Relaxed structures: I41/amd Sn(100) on Pnma NiSi(111)

4 cells of Sn(100) on 2 of NiSi(111), with [001] along [01-1]; the film is strained by +2.1% and +0.0% in the plane and −1.1% along its normal. The learned potential PET-MAD placed the film on the substrate, for up to three pairs of terminations. DFT then relaxed up to 6 Å on each side of the interface, with the rest of the substrate held and the rest of the film rigid, and the same atoms of each slab alone.

The interface (Ni40Si40Sn32), relaxed in r2SCAN+rVV10:
112
Lattice="-1.8169 6.2264 0 -10.3782 -6.2264 0 0 0 34.56" pbc="T T F"
Si -7.297 -3.519 6.535
Si -3.016 2.707 6.535
Si -9.075 -0.509 6.704
Si -2.977 -0.509 6.704
Si -11.414 0.235 6.716
Si -5.316 0.235 6.716
Ni -7.481 1.145 6.727
Ni -1.384 1.145 6.727
Ni -6.854 -1.359 6.977
Ni -2.573 4.868 6.977
Si -11.106 -2.794 7.106
Si -5.008 -2.794 7.106
Ni -8.95 -2.517 7.844
Ni -4.67 3.71 7.844
Ni -9.808 1.225 8.164
Ni -3.71 1.226 8.164
Si -7.549 1.576 8.908
Si -1.451 1.576 8.908
Ni -11.955 0.023 9.076
Ni -5.857 0.023 9.076
Si -7.253 -1.756 9.223
Si -2.973 4.47 9.223
Si -9.698 -0.771 9.258
Si -3.6 -0.771 9.258
Ni -11.099 -2.508 9.474
Ni -5.002 -2.508 9.474
Si -9.395 -4.035 9.621
Si -5.114 2.192 9.621
Ni -7.161 -3.737 10.394
Ni -2.88 2.489 10.394
Ni -8.01 0.007 10.628
Ni -1.912 0.007 10.628
Si -10.043 -5.916 11.356
Si -5.763 0.31 11.356
Ni -10.151 -1.217 11.567
Ni -4.054 -1.217 11.567
Si -5.462 -2.981 11.71
Si -1.182 3.246 11.71
Si -7.903 -1.977 11.77
Si -3.622 4.249 11.77
Ni -9.312 -3.74 11.913
Ni -5.031 2.486 11.913
Si -9.42 0.959 12.124
Si -3.322 0.959 12.124
Ni -7.171 1.256 12.855
Ni -1.072 1.268 12.85
Ni -6.19 -1.233 13.123
Ni -1.915 5 13.093
Si -10.059 -0.922 13.849
Si -3.95 -0.927 13.851
Ni -8.348 -2.452 14.044
Ni -4.066 3.768 14.043
Si -9.766 -4.186 14.211
Si -5.465 2.002 14.209
Si -6.104 -3.226 14.281
Si -1.828 3.027 14.288
Ni -9.327 1.24 14.413
Ni -3.221 1.254 14.405
Si -7.607 -0.285 14.611
Si -1.522 -0.282 14.56
Ni -11.484 0.045 15.305
Ni -5.355 0 15.366
Ni -4.401 -2.459 15.609
Ni -10.508 -2.436 15.608
Si -8.237 -2.161 16.332
Si -3.929 4.149 16.322
Ni -6.52 -3.683 16.564
Ni -2.215 2.638 16.595
Si -9.795 0.759 16.714
Si -3.658 0.887 16.713
Si -6.139 1.754 16.709
Si -10.393 -4.421 16.785
Ni -1.442 0.094 16.789
Ni -7.563 0.028 16.867
Si -1.522 4.803 17.141
Si -5.806 -1.513 17.163
Ni -9.705 -1.251 17.797
Ni -3.595 -1.1 17.751
Ni -4.494 2.635 17.926
Ni -8.655 -3.683 18.021
Sn -8.235 1.891 19.208
Sn -7.527 -1.114 19.344
Sn -1.58 -0.219 19.378
Sn -10.836 0.329 19.536
Sn -4.655 0.597 19.504
Sn -2.568 2.995 19.536
Sn -6 3.637 19.698
Sn -10.132 -2.893 19.886
Sn -10.58 -0.909 22.448
Sn -7.592 -0.874 22.385
Sn -1.954 0.713 22.442
Sn -6.706 -3.931 22.528
Sn -4.939 0.512 22.503
Sn -2.875 3.925 22.459
Sn -9.657 -4.149 22.585
Sn -5.803 3.513 22.584
Sn -9.989 -3.031 25.382
Sn -7.285 -1.839 25.382
Sn -4.346 -1.474 25.382
Sn -1.642 -0.282 25.382
Sn -10.897 0.082 25.382
Sn -8.194 1.274 25.382
Sn -5.254 1.639 25.382
Sn -2.55 2.831 25.382
Sn -9.59 -4.444 28.064
Sn -6.802 -3.537 28.07
Sn -10.498 -1.331 28.064
Sn -7.71 -0.424 28.07
Sn -4.855 0.225 28.064
Sn -2.067 1.133 28.07
Sn -5.764 3.338 28.064
Sn -2.975 4.246 28.07

The strained slab of I41/amd Sn(100) alone (Sn32), relaxed in r2SCAN+rVV10:
32
Lattice="-1.8169 6.2264 0 -10.3782 -6.2264 0 0 0 21.6" pbc="T T F"
Sn -10.134 -2.716 6.684
Sn -7.301 -1.969 6.694
Sn -4.491 -1.16 6.684
Sn -1.658 -0.411 6.692
Sn -11.041 0.394 6.685
Sn -8.209 1.143 6.691
Sn -5.399 1.952 6.684
Sn -2.566 2.699 6.691
Sn -9.703 -4.191 9.387
Sn -6.82 -3.614 9.396
Sn -10.611 -1.079 9.39
Sn -7.729 -0.498 9.397
Sn -4.968 0.478 9.389
Sn -2.085 1.058 9.397
Sn -5.876 3.591 9.388
Sn -2.994 4.17 9.395
Sn -10.068 -2.949 12.252
Sn -7.364 -1.757 12.251
Sn -4.424 -1.393 12.252
Sn -1.72 -0.201 12.251
Sn -10.976 0.164 12.252
Sn -8.272 1.356 12.251
Sn -5.333 1.721 12.252
Sn -2.629 2.913 12.251
Sn -9.669 -4.363 14.934
Sn -6.88 -3.455 14.94
Sn -10.577 -1.25 14.934
Sn -7.789 -0.342 14.94
Sn -4.934 0.307 14.934
Sn -2.146 1.214 14.94
Sn -5.842 3.42 14.934
Sn -3.054 4.328 14.94

The interface (Ni40Si40Sn32), relaxed in r2SCAN+rVV10:
112
Lattice="-1.8169 6.2264 0 -10.3782 -6.2264 0 0 0 35.84" pbc="T T F"
Ni -9.456 0.942 7.062
Ni -3.358 0.942 7.062
Si -7.289 1.406 7.352
Si -1.191 1.406 7.352
Si -9.49 -1.181 7.538
Si -3.392 -1.181 7.538
Si -7.159 -1.802 7.681
Ni -11.68 -0.158 7.671
Ni -5.582 -0.158 7.671
Si -2.879 4.424 7.681
Ni -11.074 -2.674 7.933
Ni -4.977 -2.674 7.933
Si -9.272 -4.088 8.008
Si -4.991 2.139 8.008
Ni -7.065 -3.776 8.869
Ni -2.784 2.45 8.869
Ni -7.956 -0.041 9.079
Ni -1.859 -0.041 9.079
Si -10.022 -5.918 9.83
Si -5.741 0.308 9.83
Ni -10.119 -1.226 9.976
Ni -4.021 -1.226 9.976
Si -5.419 -2.979 10.188
Si -7.876 -2.02 10.192
Si -1.138 3.247 10.188
Si -3.595 4.207 10.192
Ni -9.286 -3.768 10.36
Ni -5.005 2.459 10.36
Si -9.393 0.918 10.55
Si -3.295 0.918 10.55
Ni -7.161 1.245 11.304
Ni -1.063 1.245 11.304
Ni -6.186 -1.236 11.567
Ni -1.905 4.991 11.567
Si -10.043 -0.939 12.275
Si -3.946 -0.939 12.275
Ni -8.334 -2.466 12.486
Ni -4.054 3.76 12.486
Si -9.743 -4.23 12.629
Si -5.462 1.997 12.629
Si -6.086 -3.226 12.689
Si -1.805 3 12.689
Ni -9.312 1.237 12.832
Ni -3.214 1.237 12.832
Si -7.603 -0.291 13.043
Si -1.505 -0.291 13.043
Ni -11.45 0.012 13.771
Ni -5.351 0.014 13.778
Ni -10.481 -2.473 14.018
Ni -4.38 -2.471 14.027
Si -8.242 -2.165 14.776
Si -3.963 4.057 14.788
Ni -6.539 -3.709 14.945
Ni -2.26 2.518 14.954
Si -9.765 0.766 15.137
Si -3.662 0.76 15.15
Si -10.381 -4.458 15.171
Si -6.097 1.77 15.187
Ni -7.512 0.017 15.317
Ni -1.41 0.005 15.326
Si -5.812 -1.54 15.502
Si -1.527 4.687 15.507
Ni -9.667 -1.234 16.263
Ni -3.551 -1.226 16.302
Ni -8.689 -3.698 16.525
Ni -4.408 2.509 16.543
Si -6.475 -3.396 17.255
Si -2.172 2.812 17.259
Ni -0.433 1.324 17.438
Ni -6.55 1.357 17.482
Si -8.017 -0.31 17.636
Ni -5.782 -1.213 17.723
Si -1.883 -0.353 17.685
Si -10.384 0.543 17.695
Si -4.333 0.506 17.712
Ni -1.479 5.039 17.731
Si -10.154 -2.752 18.057
Si -5.863 3.49 18.066
Ni -7.952 -2.337 18.629
Ni -3.627 3.829 18.635
Sn -3.504 1.416 20.111
Sn -0.542 1.456 20.101
Sn -6.656 1.455 20.219
Sn -7.892 -4.336 20.284
Sn -6.047 -1.536 20.279
Sn -1.749 4.453 20.336
Sn -9.237 -1.039 20.415
Sn -4.963 4.269 20.736
Sn -3.438 0.088 23.166
Sn -0.446 0.19 23.177
Sn -1.351 3.251 23.175
Sn -8.151 -4.694 23.253
Sn -9.034 -1.696 23.334
Sn -6.091 -1.337 23.318
Sn -7.024 1.788 23.32
Sn -4.308 2.966 23.357
Sn -8.478 -3.617 26.148
Sn -5.774 -2.425 26.148
Sn -9.386 -0.504 26.148
Sn -6.682 0.688 26.148
Sn -3.743 1.052 26.148
Sn -1.039 2.244 26.148
Sn -4.652 4.165 26.148
Sn -1.948 5.357 26.148
Sn -8.988 -1.918 28.83
Sn -6.199 -1.01 28.836
Sn -3.344 -0.361 28.83
Sn -0.556 0.546 28.836
Sn -9.896 1.195 28.83
Sn -7.108 2.103 28.836
Sn -4.253 2.752 28.83
Sn -1.464 3.659 28.836

The interface (Ni40Si40Sn32), relaxed in r2SCAN+rVV10:
112
Lattice="-1.8169 6.2264 0 -10.3782 -6.2264 0 0 0 35.84" pbc="T T F"
Ni -8.777 -2.72 6.897
Ni -4.497 3.507 6.897
Ni -9.526 1.095 7.293
Ni -3.429 1.095 7.293
Si -7.372 1.474 7.656
Si -1.274 1.474 7.656
Si -7.139 -1.815 8.011
Si -9.616 -0.974 7.957
Si -3.518 -0.974 7.957
Ni -11.773 -0.115 8.024
Ni -5.676 -0.114 8.024
Si -2.858 4.412 8.011
Ni -11.08 -2.628 8.312
Ni -4.982 -2.628 8.312
Si -9.352 -4.158 8.448
Si -5.072 2.069 8.448
Ni -7.066 -3.778 9.249
Ni -2.785 2.448 9.249
Ni -7.985 -0.042 9.377
Ni -1.888 -0.042 9.377
Si -10.041 -5.943 10.214
Si -5.761 0.284 10.214
Ni -10.118 -1.222 10.353
Ni -4.02 -1.222 10.353
Si -5.418 -2.979 10.549
Si -7.874 -2.006 10.542
Si -1.138 3.248 10.549
Si -3.593 4.221 10.542
Ni -9.283 -3.766 10.722
Ni -5.003 2.46 10.722
Si -9.387 0.916 10.912
Si -3.289 0.916 10.912
Ni -7.167 1.246 11.668
Ni -1.069 1.246 11.668
Ni -6.188 -1.239 11.936
Ni -1.907 4.987 11.936
Si -10.043 -0.939 12.642
Si -3.946 -0.939 12.642
Ni -8.334 -2.466 12.853
Ni -4.054 3.76 12.853
Si -9.743 -4.23 12.996
Si -5.462 1.997 12.996
Si -6.086 -3.226 13.056
Si -1.805 3 13.056
Ni -9.312 1.237 13.199
Ni -3.214 1.237 13.199
Si -7.61 -0.3 13.424
Si -1.513 -0.298 13.412
Ni -11.458 0 14.129
Ni -5.36 0.003 14.134
Ni -10.476 -2.469 14.398
Ni -4.381 -2.468 14.4
Si -3.95 4.065 15.146
Si -8.23 -2.183 15.16
Ni -6.529 -3.71 15.321
Ni -2.243 2.529 15.323
Si -10.365 -4.468 15.534
Si -9.744 0.728 15.479
Si -3.656 0.764 15.489
Si -6.086 1.763 15.538
Ni -7.491 -0.006 15.7
Ni -1.405 0.014 15.671
Si -5.785 -1.541 15.916
Si -1.508 4.691 15.911
Ni -9.61 -1.249 16.677
Ni -3.51 -1.201 16.671
Ni -8.637 -3.751 16.89
Ni -4.367 2.528 16.871
Si -6.407 -3.422 17.629
Si -2.194 2.816 17.665
Ni -0.388 1.26 17.795
Ni -6.448 1.356 17.823
Si -1.769 -0.544 17.986
Si -10.292 0.513 18.049
Ni -11.784 -1.225 18.146
Si -7.937 -0.282 18.052
Si -4.228 0.572 18.078
Ni -5.728 -1.169 18.151
Si -10.153 -2.836 18.353
Si -5.816 3.506 18.395
Sn -7.802 -2.409 19.796
Sn -10.457 -5.516 20.356
Sn -3.19 1.529 20.48
Sn -6.367 1.605 20.495
Sn -4.189 4.573 20.539
Sn -11.484 -2.278 20.671
Sn -9.243 0.853 20.815
Sn -5.28 -1.265 20.866
Sn -7.932 -3.567 23.345
Sn -8.739 -0.687 23.379
Sn -6.792 2.951 23.378
Sn -3.097 0.99 23.458
Sn -4.042 4.045 23.517
Sn -10.56 -4.88 23.598
Sn -11.502 -1.655 23.598
Sn -5.863 -0.038 23.654
Sn -10.22 -6.1 26.345
Sn -11.129 -2.987 26.345
Sn -8.189 -2.622 26.346
Sn -5.485 -1.43 26.345
Sn -2.546 -1.066 26.346
Sn -9.098 0.491 26.346
Sn -6.394 1.683 26.345
Sn -3.454 2.048 26.346
Sn -10.645 -4.685 29.033
Sn -7.79 -4.036 29.027
Sn -11.554 -1.572 29.033
Sn -8.699 -0.922 29.027
Sn -5.91 -0.015 29.033
Sn -3.055 0.634 29.027
Sn -6.819 3.098 29.033
Sn -3.964 3.747 29.027
